Relaxed crystal structures

Cs3NiF6 (C2/m), relaxed in r2SCAN+U:
{"group": "C2/m", "cell": {"a": 9.183, "b": 9.232, "c": 6.623, "beta": 133.78}, "sites": [["Cs", "2a", 0, 0, 0], ["Cs", "4h", 0, 0.2486, 0.5], ["Ni", "2b", 0, 0.5, 0], ["F", "4g", 0, 0.3024, 0], ["F", "4i", 0.2668, 0, 0.5831], ["F", "4i", 0.3256, 0, 0.0447]]}
